Relaxed structures from a DFT study of gaseous RhF6; name: rhodium hexafluoride

They can include metastable forms and fragments. An ion may have rearranged or come apart. Learned potentials proposed many of the starting structures.

The cation of RhF6 (6 F and 1 Rh atoms, charge +1, singlet), relaxed in ωB97X-D3(BJ):
7
pbc="F F F"
Rh 0.449 0.323 -0.237
F -0.735 -1.208 1.028
F -0.604 1.487 0.547
F -0.2 -0.586 -1.59
F 1.421 1.495 -1.191
F 1.76 -0.383 0.691
F -2.09 -1.129 0.752

The anion of RhF6 (6 F and 1 Rh atoms, charge -1, triplet), relaxed in ωB97X-D3(BJ):
7
pbc="F F F"
Rh 0 0 0
F -0.415 -1.456 1.1
F -0.935 1.11 1.117
F 0.934 -1.111 -1.116
F 0.416 1.455 -1.1
F 1.554 0.311 0.994
F -1.554 -0.309 -0.995
